Relaxed point defects in InGaS2 (Cmc21)

Each is one defect in a periodic cell, named by the atoms that it adds and removes. Nearby atoms may have rearranged, and its site needn't be the most stable one. Unless it was free, the lattice is the bulk crystal's, which may come from another functional.

One S vacancy (Ga18In18S35, charge -2), loosely relaxed in r2SCAN+rVV10:
71
Lattice="5.5751 9.6532 0 5.5751 -9.6532 0 0 0 -16.0074" pbc="T T T"
S 3.607 -2.083 -14.589
S 7.41 4.217 -14.553
S 5.44 -5.214 -14.47
S 9.165 0.997 -14.493
S 7.5 -2.232 -14.353
S 1.887 1.086 -14.421
S 5.532 1.153 -14.43
S 3.55 4.242 -14.379
S 5.535 7.602 -14.417
Ga 1.86 -1.039 -13.479
Ga 7.417 2.154 -13.474
Ga 3.521 -4.17 -13.393
Ga 9.257 -1.051 -13.381
Ga 3.681 2.141 -13.369
Ga 7.29 -4.36 -13.285
In 5.516 -1.099 -13.204
In 5.555 5.332 -13.205
In 5.47 -7.413 -13.142
In 1.944 -1.19 -10.866
In 4.004 -4.405 -10.764
In 7.597 2.181 -10.848
In 6.974 -4.785 -10.68
In 9.314 -1.056 -10.747
In 3.806 2.085 -10.741
Ga 5.623 -1.154 -10.564
Ga 5.581 5.31 -10.58
Ga 5.957 -7.285 -10.496
S 7.38 -2.3 -9.64
S 5.765 0.944 -9.588
S 9.582 1.249 -9.594
S 3.797 4.29 -9.574
S 7.422 4.347 -9.608
S 5.618 7.403 -9.585
S 3.824 -2.127 -9.531
S 1.948 0.93 -9.506
S 5.584 -7.562 -6.472
S 3.646 -4.237 -6.476
S 7.505 -4.237 -6.482
S 5.576 -1.145 -6.482
S 1.945 -1.014 -6.475
S 9.203 -1.008 -6.492
S 3.638 2.208 -6.483
S 7.524 2.21 -6.486
S 5.578 5.292 -6.48
Ga 3.72 -2.132 -5.462
Ga 7.43 -2.129 -5.471
Ga 1.864 1.092 -5.466
Ga 9.296 1.092 -5.472
Ga 3.717 4.308 -5.471
Ga 7.434 4.31 -5.465
In 5.581 1.093 -5.263
In 5.572 7.529 -5.264
In 5.577 -5.339 -5.218
In 3.712 -2.122 -2.838
In 7.427 -2.128 -2.847
In 1.853 1.103 -2.843
In 9.291 1.092 -2.845
In 3.707 4.311 -2.845
In 7.425 4.311 -2.84
Ga 5.568 -5.338 -2.588
Ga 5.569 1.091 -2.63
Ga 5.565 7.523 -2.634
S 5.569 -7.411 -1.584
S 3.774 -4.305 -1.588
S 7.363 -4.306 -1.584
S 1.77 -1.089 -1.61
S 9.361 -1.099 -1.604
S 5.575 -0.973 -1.596
S 3.789 2.126 -1.596
S 7.355 2.12 -1.605
S 5.564 5.461 -1.596

One Ga vacancy (Ga17In18S36, charge -3), relaxed in r2SCAN+rVV10:
71
Lattice="5.5751 9.6532 0 5.5751 -9.6532 0 0 0 -16.0074" pbc="T T T"
S 1.97 0.944 -14.476
S 5.621 1.154 -14.491
S 3.6 4.302 -14.514
S 5.595 -5.283 -14.404
S 3.635 -2.217 -14.405
S 7.474 -2.14 -14.42
S 9.291 1.032 -14.414
S 7.52 4.222 -14.407
S 5.553 7.525 -14.424
Ga 7.519 -4.279 -13.472
Ga 9.299 -1.079 -13.454
Ga 1.816 -1.045 -13.472
Ga 7.404 2.055 -13.479
Ga 3.726 -4.321 -13.416
In 5.762 -7.577 -13.228
In 5.541 -0.936 -13.22
In 5.458 5.24 -13.225
In 3.726 2.153 -11.401
In 3.731 -4.319 -10.81
In 7.499 -4.326 -10.834
In 9.3 -1.084 -10.821
In 1.855 -1.047 -10.835
In 7.376 2.092 -10.841
Ga 5.64 -7.553 -10.594
Ga 5.578 -1.028 -10.585
Ga 5.533 5.336 -10.587
S 5.6 -5.457 -9.569
S 3.791 -2.125 -9.576
S 7.361 -2.114 -9.572
S 1.822 1.093 -9.561
S 9.37 1.11 -9.584
S 7.362 4.308 -9.58
S 5.58 7.418 -9.553
S 5.551 0.993 -9.544
S 3.797 4.311 -9.541
S 3.625 -4.229 -6.453
S 1.942 -1.012 -6.454
S 9.199 -1.009 -6.451
S 5.573 -7.592 -6.444
S 7.517 -4.227 -6.448
S 5.569 -1.152 -6.441
S 3.624 2.209 -6.442
S 7.516 2.205 -6.449
S 5.57 5.283 -6.448
Ga 3.707 -2.132 -5.428
Ga 7.429 -2.128 -5.425
Ga 1.857 1.084 -5.421
Ga 9.286 1.087 -5.426
Ga 3.712 4.305 -5.422
Ga 7.427 4.306 -5.43
In 5.572 -5.347 -5.237
In 5.569 1.092 -5.226
In 5.572 7.526 -5.239
In 3.708 -2.133 -2.804
In 7.42 -2.13 -2.801
In 1.86 1.087 -2.789
In 9.287 1.091 -2.799
In 3.712 4.301 -2.79
In 7.431 4.303 -2.805
Ga 5.57 -5.349 -2.598
Ga 5.563 1.089 -2.579
Ga 5.575 7.517 -2.601
S 5.571 -7.409 -1.561
S 3.789 -4.32 -1.565
S 7.349 -4.316 -1.566
S 1.778 -1.106 -1.563
S 9.366 -1.105 -1.574
S 5.563 -0.98 -1.558
S 7.355 2.12 -1.561
S 5.576 5.457 -1.565
S 3.786 2.119 -1.547

One Ga vacancy (Ga17In18S36, charge -2, atomic moments summing to 0.7 μB), relaxed in r2SCAN+rVV10:
71
Lattice="5.5751 9.6532 0 5.5751 -9.6532 0 0 0 -16.0074" pbc="T T T"
S 3.627 -2.235 -14.453
S 7.528 -2.184 -14.484
S 9.228 0.997 -14.478
S 5.571 7.577 -14.478
S 5.599 -5.293 -14.428
S 7.535 4.205 -14.437
S 3.628 4.185 -14.217
S 2.063 1.013 -14.125
S 5.487 1.208 -14.103
Ga 3.731 -4.328 -13.428
Ga 7.462 -4.267 -13.41
Ga 1.842 -1.128 -13.396
Ga 9.303 -1.092 -13.449
Ga 7.473 2.093 -13.394
In 5.581 -7.554 -13.203
In 5.587 -1.121 -13.21
In 5.58 5.35 -13.212
In 3.713 2.143 -11.991
In 3.734 -4.332 -10.803
In 7.454 -4.297 -10.793
In 1.864 -1.139 -10.782
In 9.309 -1.104 -10.8
In 7.461 2.102 -10.782
Ga 5.59 -7.556 -10.585
Ga 5.58 -1.111 -10.594
Ga 5.588 5.352 -10.588
S 5.381 1.047 -9.903
S 1.96 1.164 -9.866
S 3.826 4.164 -9.82
S 5.592 -5.477 -9.542
S 3.811 -2.159 -9.52
S 7.377 -2.099 -9.512
S 9.392 1.06 -9.507
S 7.375 4.307 -9.539
S 5.561 7.403 -9.492
S 7.516 -4.222 -6.456
S 1.939 -0.995 -6.455
S 3.626 2.222 -6.471
S 7.506 2.214 -6.452
S 5.563 5.292 -6.452
S 5.574 -7.579 -6.448
S 3.624 -4.22 -6.441
S 5.568 -1.131 -6.444
S 9.197 -1 -6.434
Ga 3.707 -2.116 -5.43
Ga 7.422 -2.123 -5.426
Ga 1.864 1.105 -5.432
Ga 9.283 1.104 -5.429
Ga 3.708 4.309 -5.429
Ga 7.419 4.315 -5.43
In 5.575 -5.337 -5.229
In 5.557 1.11 -5.224
In 5.574 7.533 -5.232
In 3.704 -2.111 -2.802
In 7.415 -2.121 -2.802
In 1.859 1.107 -2.801
In 9.281 1.108 -2.803
In 3.708 4.307 -2.798
In 7.417 4.313 -2.802
Ga 5.568 -5.335 -2.589
Ga 5.556 1.107 -2.582
Ga 5.573 7.53 -2.593
S 5.568 -7.4 -1.557
S 3.78 -4.305 -1.568
S 7.352 -4.307 -1.557
S 1.773 -1.08 -1.558
S 9.359 -1.089 -1.58
S 5.563 -0.96 -1.553
S 7.346 2.129 -1.553
S 5.564 5.467 -1.554
S 3.782 2.13 -1.533

One In vacancy (Ga18In17S36, charge -1), relaxed in r2SCAN+rVV10:
71
Lattice="5.5751 9.6532 0 5.5751 -9.6532 0 0 0 -16.0074" pbc="T T T"
S 5.588 -5.362 -14.457
S 3.631 -2.208 -14.469
S 7.533 -2.209 -14.458
S 5.58 1.14 -14.477
S 3.646 4.227 -14.461
S 7.525 4.228 -14.461
S 9.302 1.049 -14.425
S 1.847 1.061 -14.402
S 5.585 7.562 -14.45
Ga 3.819 -4.359 -13.542
Ga 7.355 -4.361 -13.538
Ga 1.865 -0.994 -13.532
Ga 9.307 -0.994 -13.531
Ga 3.643 2.069 -13.541
Ga 7.524 2.07 -13.546
In 5.579 -1.095 -13.286
In 5.585 5.329 -13.249
In 3.703 -4.333 -10.912
In 7.472 -4.338 -10.909
In 1.851 -1.135 -10.906
In 9.325 -1.133 -10.907
In 3.757 2.148 -10.913
In 7.415 2.149 -10.916
Ga 5.587 -1.102 -10.652
Ga 5.586 5.345 -10.614
S 3.799 -2.147 -9.622
S 7.377 -2.147 -9.627
S 5.589 0.966 -9.599
S 3.799 4.303 -9.583
S 7.373 4.305 -9.586
S 5.586 7.41 -9.568
S 5.585 -5.34 -9.459
S 1.934 1.015 -9.477
S 9.241 1.018 -9.483
Ga 5.588 -7.551 -9.374
S 5.57 -7.569 -6.519
S 3.617 -4.216 -6.46
S 7.517 -4.216 -6.461
S 5.565 -1.139 -6.471
S 1.932 -1.01 -6.461
S 9.197 -1.01 -6.457
S 3.633 2.23 -6.464
S 7.501 2.227 -6.465
S 5.567 5.303 -6.466
Ga 1.871 1.092 -5.46
Ga 9.263 1.092 -5.461
Ga 3.713 -2.117 -5.437
Ga 7.414 -2.116 -5.435
Ga 3.717 4.327 -5.431
Ga 7.417 4.327 -5.432
In 5.568 -5.305 -5.237
In 5.566 1.095 -5.236
In 5.566 7.529 -5.226
In 3.711 -2.11 -2.818
In 7.413 -2.106 -2.816
In 1.831 1.116 -2.824
In 9.295 1.115 -2.826
In 3.713 4.325 -2.815
In 7.417 4.323 -2.817
Ga 5.561 -5.343 -2.591
Ga 5.565 1.098 -2.603
Ga 5.564 7.532 -2.599
S 5.562 -7.397 -1.566
S 3.776 -4.3 -1.587
S 7.349 -4.299 -1.591
S 1.775 -1.076 -1.595
S 9.356 -1.077 -1.595
S 5.561 -0.961 -1.566
S 3.777 2.13 -1.592
S 7.354 2.132 -1.593
S 5.566 5.471 -1.565

One interstitial S atom (Ga18In18S37, charge -2), loosely relaxed in r2SCAN+rVV10:
73
Lattice="5.5751 9.6532 0 5.5751 -9.6532 0 0 0 -16.0074" pbc="T T T"
S 3.626 -2.261 -14.698
S 7.504 4.288 -14.69
S 7.72 -2.202 -14.586
S 5.64 1.208 -14.53
S 5.743 7.516 -14.534
S 5.598 -5.235 -14.375
S 2.008 0.98 -14.438
S 9.286 1.027 -14.421
S 3.66 4.207 -14.449
Ga 3.625 -4.204 -13.54
Ga 7.505 -4.2 -13.459
Ga 2.063 -1.194 -13.506
Ga 9.512 -1.18 -13.517
Ga 3.807 2.093 -13.461
Ga 7.47 2.308 -13.544
In 5.658 -7.505 -13.25
In 5.65 5.304 -13.245
In 6.679 -0.499 -12.817
S 5.185 -2.193 -11.905
In 3.538 -4.326 -10.863
In 7.348 -4.169 -10.861
In 9.208 -1.111 -10.893
In 7.381 1.97 -10.936
In 1.905 -1.206 -10.838
In 3.71 2.066 -10.835
Ga 5.589 -7.53 -10.647
Ga 5.548 5.261 -10.579
Ga 5.442 -1.37 -9.846
S 5.512 -5.437 -9.67
S 1.764 1.037 -9.608
S 9.368 1.086 -9.649
S 3.707 4.261 -9.618
S 5.535 7.353 -9.604
S 5.513 0.907 -9.476
S 7.254 4.155 -9.526
S 7.515 -2.193 -9.256
S 3.465 -2.308 -9.132
S 5.546 -7.599 -6.445
S 3.608 -4.267 -6.386
S 7.479 -4.258 -6.415
S 5.538 -1.172 -6.386
S 1.9 -1.017 -6.397
S 9.181 -1.018 -6.411
S 3.596 2.193 -6.436
S 7.489 2.181 -6.428
S 5.544 5.269 -6.435
Ga 3.666 -2.156 -5.387
Ga 7.415 -2.154 -5.399
Ga 1.82 1.089 -5.401
Ga 9.271 1.083 -5.404
Ga 3.69 4.288 -5.412
Ga 7.39 4.279 -5.403
In 5.553 -5.384 -5.185
In 5.538 1.089 -5.204
In 5.539 7.502 -5.198
In 3.689 -2.141 -2.767
In 7.405 -2.14 -2.777
In 1.824 1.09 -2.785
In 9.28 1.089 -2.786
In 3.69 4.294 -2.793
In 7.393 4.292 -2.785
Ga 5.559 -5.375 -2.565
Ga 5.543 1.07 -2.574
Ga 5.548 7.513 -2.576
S 3.768 -4.345 -1.566
S 1.751 -1.097 -1.558
S 9.345 -1.1 -1.556
S 7.335 2.099 -1.561
S 5.551 -7.425 -1.514
S 7.338 -4.33 -1.544
S 5.552 -0.987 -1.54
S 3.766 2.109 -1.549
S 5.538 5.45 -1.547

One interstitial S atom (Ga18In18S37, charge -1, atomic moments summing to 0.5 μB), loosely relaxed in r2SCAN+rVV10:
73
Lattice="5.5751 9.6532 0 5.5751 -9.6532 0 0 0 -16.0074" pbc="T T T"
S 7.757 -2.302 -14.678
S 3.619 -2.248 -14.665
S 5.592 1.32 -14.641
S 7.528 4.248 -14.56
S 9.274 1.012 -14.46
S 5.585 -5.242 -14.36
S 1.994 0.978 -14.437
S 3.638 4.203 -14.422
S 5.683 7.549 -14.444
Ga 3.656 -4.189 -13.48
Ga 2.038 -1.179 -13.476
Ga 9.405 -1.142 -13.485
Ga 7.471 2.203 -13.521
Ga 7.478 -4.242 -13.426
Ga 3.762 2.097 -13.438
In 5.641 -7.52 -13.252
In 6.375 -0.669 -13.341
In 5.623 5.305 -13.235
S 5.123 -2.026 -11.874
In 9.242 -1.156 -10.854
In 7.396 2.016 -10.904
In 3.592 -4.305 -10.819
In 7.395 -4.219 -10.822
In 1.954 -1.199 -10.823
In 3.727 2.033 -10.821
Ga 5.592 -7.551 -10.648
Ga 5.557 5.258 -10.598
Ga 5.49 -1.32 -9.802
S 5.537 -5.46 -9.657
S 9.364 1.058 -9.654
S 1.772 1.037 -9.6
S 3.738 4.24 -9.618
S 7.288 4.172 -9.552
S 5.565 7.345 -9.619
S 5.573 0.939 -9.472
S 7.533 -2.206 -9.268
S 3.518 -2.303 -9.121
S 5.552 -7.594 -6.452
S 3.61 -4.261 -6.383
S 7.479 -4.254 -6.414
S 5.547 -1.165 -6.393
S 1.902 -1.018 -6.395
S 9.191 -1.016 -6.414
S 3.603 2.199 -6.431
S 7.494 2.187 -6.428
S 5.551 5.273 -6.44
Ga 3.673 -2.149 -5.385
Ga 7.422 -2.148 -5.401
Ga 1.822 1.091 -5.404
Ga 9.279 1.087 -5.409
Ga 3.695 4.298 -5.412
Ga 7.393 4.284 -5.4
In 5.553 -5.383 -5.18
In 5.545 1.094 -5.202
In 5.543 7.5 -5.19
In 3.693 -2.138 -2.765
In 7.41 -2.137 -2.783
In 1.823 1.096 -2.788
In 9.29 1.094 -2.794
In 3.699 4.304 -2.792
In 7.397 4.303 -2.782
Ga 5.56 -5.371 -2.56
Ga 5.548 1.078 -2.576
Ga 5.556 7.511 -2.564
S 3.771 -4.339 -1.553
S 1.758 -1.091 -1.551
S 9.348 -1.095 -1.557
S 3.765 2.114 -1.554
S 7.344 2.105 -1.565
S 5.554 -7.421 -1.507
S 7.341 -4.327 -1.545
S 5.558 -0.981 -1.539
S 5.544 5.451 -1.524

One interstitial Ga atom (Ga19In18S36, charge +3), relaxed in r2SCAN+rVV10:
73
Lattice="5.5751 9.6532 0 5.5751 -9.6532 0 0 0 -16.0074" pbc="T T T"
S 5.613 -5.282 -14.509
S 3.643 -2.169 -14.523
S 1.969 1 -14.472
S 9.226 0.992 -14.51
S 5.551 1.129 -14.507
S 7.495 4.243 -14.501
S 7.528 -2.208 -14.38
S 3.657 4.235 -14.405
S 5.581 7.579 -14.388
Ga 3.733 -4.282 -13.594
Ga 7.427 2.11 -13.576
Ga 7.434 -4.327 -13.43
Ga 1.891 -1.086 -13.429
Ga 9.306 -1.061 -13.423
Ga 3.73 2.114 -13.43
In 5.592 -7.528 -13.327
In 5.552 -1.076 -13.225
In 5.607 5.333 -13.191
In 3.746 -4.197 -10.993
In 7.373 2.069 -10.975
In 7.495 -4.286 -10.769
In 1.875 -1.078 -10.801
In 9.303 -1.115 -10.764
In 3.726 2.119 -10.803
Ga 5.615 -7.538 -10.709
Ga 5.573 -1.079 -10.588
Ga 5.539 5.374 -10.522
S 5.457 -5.484 -9.584
S 3.801 -2.145 -9.555
S 5.61 0.992 -9.552
S 1.757 1.126 -9.562
S 9.349 1.229 -9.58
S 7.497 4.258 -9.648
S 7.361 -2.112 -9.534
S 3.805 4.294 -9.493
S 5.599 7.424 -9.502
Ga 9.232 3.296 -8.066
S 7.493 -4.236 -6.488
S 5.582 -1.146 -6.503
S 1.918 -1.028 -6.536
S 9.201 -0.986 -6.473
S 3.622 2.23 -6.545
S 5.603 5.266 -6.469
S 5.474 -7.514 -6.411
S 3.643 -4.375 -6.426
S 7.615 2.26 -6.437
Ga 3.713 -2.096 -5.526
Ga 7.44 -2.136 -5.451
Ga 1.894 1.076 -5.527
Ga 3.708 4.317 -5.462
Ga 9.291 1.024 -5.317
In 5.5 1.079 -5.274
Ga 7.372 4.328 -5.3
In 5.56 7.518 -5.243
In 5.663 -5.305 -5.082
In 3.698 -2.187 -2.871
In 1.831 1.094 -2.873
In 7.45 -2.143 -2.828
In 3.705 4.322 -2.832
In 9.28 1.073 -2.71
In 7.405 4.306 -2.696
Ga 5.572 1.103 -2.601
Ga 5.554 7.512 -2.605
Ga 5.593 -5.338 -2.469
S 1.795 -1.099 -1.651
S 5.543 -0.989 -1.664
S 3.766 2.114 -1.628
S 5.597 -7.435 -1.537
S 3.78 -4.303 -1.522
S 7.389 -4.296 -1.522
S 9.36 -1.126 -1.541
S 7.331 2.1 -1.526
S 5.535 5.468 -1.536

One interstitial Ga atom (Ga19In18S36, charge +1), relaxed in r2SCAN+rVV10:
73
Lattice="5.5751 9.6532 0 5.5751 -9.6532 0 0 0 -16.0074" pbc="T T T"
S 5.553 -5.291 -14.361
S 3.622 -2.221 -14.433
S 7.503 -2.217 -14.439
S 1.926 1.005 -14.432
S 9.183 1.011 -14.365
S 5.566 1.137 -14.439
S 3.617 4.226 -14.445
S 5.556 7.568 -14.437
S 7.462 4.242 -14.325
Ga 7.459 -4.289 -13.386
Ga 9.277 -1.151 -13.385
Ga 1.842 -1.102 -13.415
Ga 3.709 2.126 -13.417
Ga 3.696 -4.272 -13.332
Ga 7.371 2.103 -13.334
In 5.562 -1.1 -13.199
In 5.603 -7.557 -13.13
In 5.486 5.378 -13.143
In 7.426 -4.321 -10.766
In 1.845 -1.109 -10.789
In 9.288 -1.123 -10.766
In 3.71 2.112 -10.794
In 3.715 -4.311 -10.728
In 7.417 2.099 -10.735
Ga 5.568 -1.103 -10.566
Ga 5.576 -7.539 -10.512
Ga 5.549 5.342 -10.521
S 5.574 -5.469 -9.507
S 3.778 -2.116 -9.53
S 7.345 -2.134 -9.534
S 5.549 0.955 -9.525
S 1.793 1.073 -9.533
S 9.361 1.067 -9.528
S 3.77 4.288 -9.525
S 7.345 4.301 -9.53
S 5.574 7.407 -9.509
S 5.559 -7.594 -6.493
S 3.607 -4.229 -6.507
S 7.507 -4.231 -6.493
S 5.554 -1.158 -6.474
S 1.905 -1.032 -6.502
S 9.183 -1.037 -6.494
S 3.612 2.205 -6.495
S 7.476 2.197 -6.505
S 5.535 5.29 -6.474
Ga 3.683 -2.131 -5.489
Ga 7.41 -2.138 -5.457
Ga 1.847 1.068 -5.503
Ga 9.259 1.072 -5.529
Ga 3.686 4.294 -5.454
Ga 7.405 4.304 -5.513
In 5.556 -5.341 -5.32
In 5.542 1.083 -5.266
In 5.548 7.523 -5.242
In 3.693 -2.083 -2.872
In 1.913 1.03 -2.891
In 9.27 1.021 -2.928
In 7.369 4.321 -2.909
In 7.408 -2.138 -2.832
In 3.691 4.291 -2.829
Ga 5.594 -5.331 -2.712
Ga 5.515 1.051 -2.632
Ga 5.556 7.516 -2.603
S 5.582 -7.438 -1.71
S 3.774 -4.33 -1.657
S 7.353 2.105 -1.656
S 7.328 -4.328 -1.588
S 1.771 -1.107 -1.575
S 9.342 -1.1 -1.581
S 5.546 -0.993 -1.575
S 3.769 2.105 -1.569
S 5.558 5.441 -1.581
Ga 9.283 3.175 -0.033

One interstitial In atom (Ga18In19S36, charge +3), relaxed in r2SCAN+rVV10:
73
Lattice="5.5751 9.6532 0 5.5751 -9.6532 0 0 0 -16.0074" pbc="T T T"
S 5.594 -5.338 -14.562
S 3.63 -2.205 -14.57
S 7.555 -2.204 -14.57
S 3.692 4.188 -14.57
S 7.495 4.187 -14.576
S 1.953 0.993 -14.472
S 9.233 0.995 -14.463
S 5.591 1.156 -14.539
S 5.593 7.547 -14.482
Ga 3.705 -4.337 -13.66
Ga 7.482 -4.332 -13.656
Ga 1.879 -1.117 -13.507
Ga 9.31 -1.12 -13.503
Ga 3.744 2.116 -13.492
Ga 7.44 2.12 -13.492
In 5.593 -1.096 -13.418
In 5.596 -7.528 -13.269
In 5.596 5.297 -13.28
In 3.628 -4.373 -11.071
In 7.553 -4.369 -11.068
In 1.791 -1.085 -10.859
In 9.39 -1.096 -10.856
In 3.737 2.111 -10.864
In 7.449 2.107 -10.865
Ga 5.59 -1.048 -10.81
Ga 5.59 -7.612 -10.609
Ga 5.594 5.315 -10.635
S 5.59 -5.372 -9.748
S 3.864 -2.2 -9.729
S 7.312 -2.195 -9.721
S 5.592 0.917 -9.626
S 1.81 1.077 -9.571
S 9.371 1.068 -9.574
S 3.773 4.313 -9.614
S 7.41 4.309 -9.613
S 5.595 7.372 -9.554
In 5.586 -3.341 -8.061
S 5.557 -7.525 -6.489
S 1.952 -1.004 -6.467
S 9.159 -1 -6.467
S 3.609 2.22 -6.526
S 7.496 2.22 -6.516
S 5.557 5.33 -6.535
S 5.56 -1.204 -6.392
S 3.714 -4.182 -6.341
S 7.404 -4.183 -6.323
Ga 1.83 1.114 -5.462
Ga 9.28 1.116 -5.462
Ga 3.771 4.28 -5.488
Ga 7.351 4.291 -5.489
Ga 3.648 -2.053 -5.287
Ga 7.466 -2.043 -5.279
In 5.549 1.176 -5.246
In 5.555 7.56 -5.239
In 5.547 -5.463 -5.009
In 1.811 1.121 -2.83
In 9.296 1.119 -2.831
In 3.701 4.343 -2.844
In 7.417 4.35 -2.845
In 3.688 -2.08 -2.691
In 7.419 -2.074 -2.681
Ga 5.552 1.097 -2.589
Ga 5.55 7.56 -2.602
Ga 5.55 -5.353 -2.412
S 1.733 -1.045 -1.552
S 3.765 2.152 -1.626
S 7.342 2.157 -1.635
S 5.557 5.483 -1.607
S 5.553 -7.436 -1.491
S 3.728 -4.295 -1.526
S 7.383 -4.299 -1.54
S 9.376 -1.043 -1.544
S 5.55 -0.925 -1.497

One interstitial In atom (Ga18In19S36, charge +1), relaxed in r2SCAN+rVV10:
73
Lattice="5.5751 9.6532 0 5.5751 -9.6532 0 0 0 -16.0074" pbc="T T T"
S 3.649 -2.175 -14.555
S 7.503 -2.19 -14.58
S 9.219 0.996 -14.566
S 3.646 4.213 -14.565
S 7.512 4.24 -14.567
S 5.6 -5.281 -14.549
S 1.985 0.998 -14.542
S 5.562 1.136 -14.533
S 5.602 7.598 -14.543
Ga 3.725 -4.287 -13.604
Ga 7.471 -4.282 -13.578
Ga 9.291 -1.114 -13.567
Ga 7.438 2.125 -13.597
Ga 1.879 -1.087 -13.5
Ga 3.728 2.134 -13.498
In 5.601 -7.541 -13.397
In 5.564 5.355 -13.353
In 5.589 -1.093 -13.293
In 3.735 -4.228 -11.017
In 7.547 -4.237 -10.977
In 9.301 -1.169 -10.961
In 7.399 2.096 -11.007
In 1.876 -1.089 -10.877
In 3.729 2.141 -10.876
Ga 5.64 -7.551 -10.799
Ga 5.596 -1.089 -10.654
Ga 5.516 5.397 -10.733
S 5.637 -5.427 -9.832
S 9.384 1.079 -9.781
S 7.352 4.34 -9.805
S 3.809 -2.134 -9.629
S 7.387 -2.118 -9.63
S 5.606 0.99 -9.638
S 1.782 1.11 -9.642
S 3.802 4.331 -9.63
S 5.577 7.42 -9.638
In 3.711 -6.38 -8.034
S 7.493 -4.245 -6.403
S 5.551 -1.144 -6.407
S 1.941 -1.014 -6.391
S 9.193 -1.007 -6.392
S 3.626 2.187 -6.401
S 5.579 5.275 -6.402
S 5.585 -7.615 -6.259
S 3.616 -4.209 -6.238
S 7.449 2.167 -6.216
Ga 7.408 -2.131 -5.388
Ga 3.708 4.291 -5.392
Ga 3.712 -2.046 -5.303
Ga 1.909 1.048 -5.316
Ga 9.276 1.025 -5.259
Ga 7.359 4.324 -5.249
In 5.566 7.519 -5.17
In 5.621 -5.33 -5.061
In 5.467 1.016 -5.072
In 7.412 -2.125 -2.763
In 3.71 4.302 -2.769
In 3.715 -2.085 -2.698
In 1.859 1.087 -2.705
In 9.285 1.075 -2.668
In 7.402 4.325 -2.659
Ga 5.58 -5.337 -2.458
Ga 5.54 1.069 -2.461
Ga 5.562 7.518 -2.538
S 5.573 -7.411 -1.466
S 3.783 -4.293 -1.487
S 7.381 -4.3 -1.5
S 1.755 -1.102 -1.485
S 9.35 -1.129 -1.5
S 3.774 2.141 -1.471
S 7.34 2.117 -1.484
S 5.527 5.47 -1.48
S 5.589 -0.991 -1.447

One interstitial In atom (Ga18In19S36, charge +2, atomic moments summing to 0.7 μB), relaxed in r2SCAN+rVV10:
73
Lattice="5.5751 9.6532 0 5.5751 -9.6532 0 0 0 -16.0074" pbc="T T T"
S 3.65 -2.173 -14.558
S 9.224 0.998 -14.563
S 7.506 4.24 -14.555
S 5.611 -5.284 -14.544
S 7.52 -2.199 -14.518
S 1.99 0.991 -14.533
S 5.558 1.124 -14.54
S 3.657 4.217 -14.52
S 5.598 7.583 -14.499
Ga 3.731 -4.286 -13.621
Ga 7.432 2.116 -13.613
Ga 7.466 -4.301 -13.536
Ga 1.886 -1.092 -13.489
Ga 9.304 -1.091 -13.533
Ga 3.734 2.124 -13.487
In 5.607 -7.544 -13.399
In 5.579 -1.093 -13.282
In 5.582 5.344 -13.302
In 3.743 -4.209 -11.035
In 7.384 2.076 -11.023
In 7.542 -4.257 -10.909
In 9.307 -1.163 -10.903
In 1.882 -1.093 -10.861
In 3.734 2.128 -10.86
Ga 5.645 -7.556 -10.796
Ga 5.525 5.385 -10.66
Ga 5.593 -1.091 -10.642
S 5.578 -5.453 -9.767
S 7.416 4.302 -9.769
S 9.378 1.13 -9.732
S 3.812 -2.145 -9.61
S 7.382 -2.119 -9.6
S 5.615 0.987 -9.618
S 1.775 1.11 -9.625
S 3.81 4.311 -9.582
S 5.59 7.418 -9.593
In 3.708 -6.389 -8.041
S 3.617 2.211 -6.454
S 7.484 -4.237 -6.424
S 5.557 -1.14 -6.441
S 1.926 -1.015 -6.446
S 9.188 -0.988 -6.409
S 5.586 5.276 -6.409
S 5.527 -7.565 -6.282
S 3.62 -4.269 -6.286
S 7.505 2.203 -6.269
Ga 3.707 -2.055 -5.382
Ga 7.413 -2.127 -5.402
Ga 1.908 1.058 -5.391
Ga 3.7 4.307 -5.406
Ga 9.271 1.018 -5.24
Ga 7.354 4.334 -5.238
In 5.558 7.527 -5.186
In 5.463 1.042 -5.139
In 5.641 -5.299 -5.032
In 3.706 -2.119 -2.755
In 7.42 -2.13 -2.776
In 1.848 1.093 -2.76
In 3.703 4.317 -2.779
In 9.277 1.077 -2.649
In 7.395 4.322 -2.648
Ga 5.554 7.519 -2.551
Ga 5.542 1.078 -2.503
Ga 5.587 -5.33 -2.431
S 5.585 -7.418 -1.479
S 3.777 -4.29 -1.488
S 7.387 -4.291 -1.487
S 1.765 -1.097 -1.54
S 9.347 -1.131 -1.5
S 5.567 -0.991 -1.512
S 3.765 2.137 -1.521
S 7.323 2.113 -1.484
S 5.522 5.475 -1.485
